Relaxed structures: Sc2S2Se

In Sc2S2Se, every Sc atom was replaced by Y, Lu or Bi. Each began in the structure of Sc2S2Se, and the atoms and the lattice relaxed within its symmetry.

Lu2S2Se (P-3m1), held on the lattice of Sc2S2Se, relaxed in PBE+D3(BJ):
{"group": "P-3m1", "cell": {"a": 4.005, "c": 9.735}, "sites": [["Lu", "2c", 0, 0, 0.2425], ["S", "2d", "1/3", "2/3", 0.8626], ["Se", "1b", 0, 0, 0.5]]}
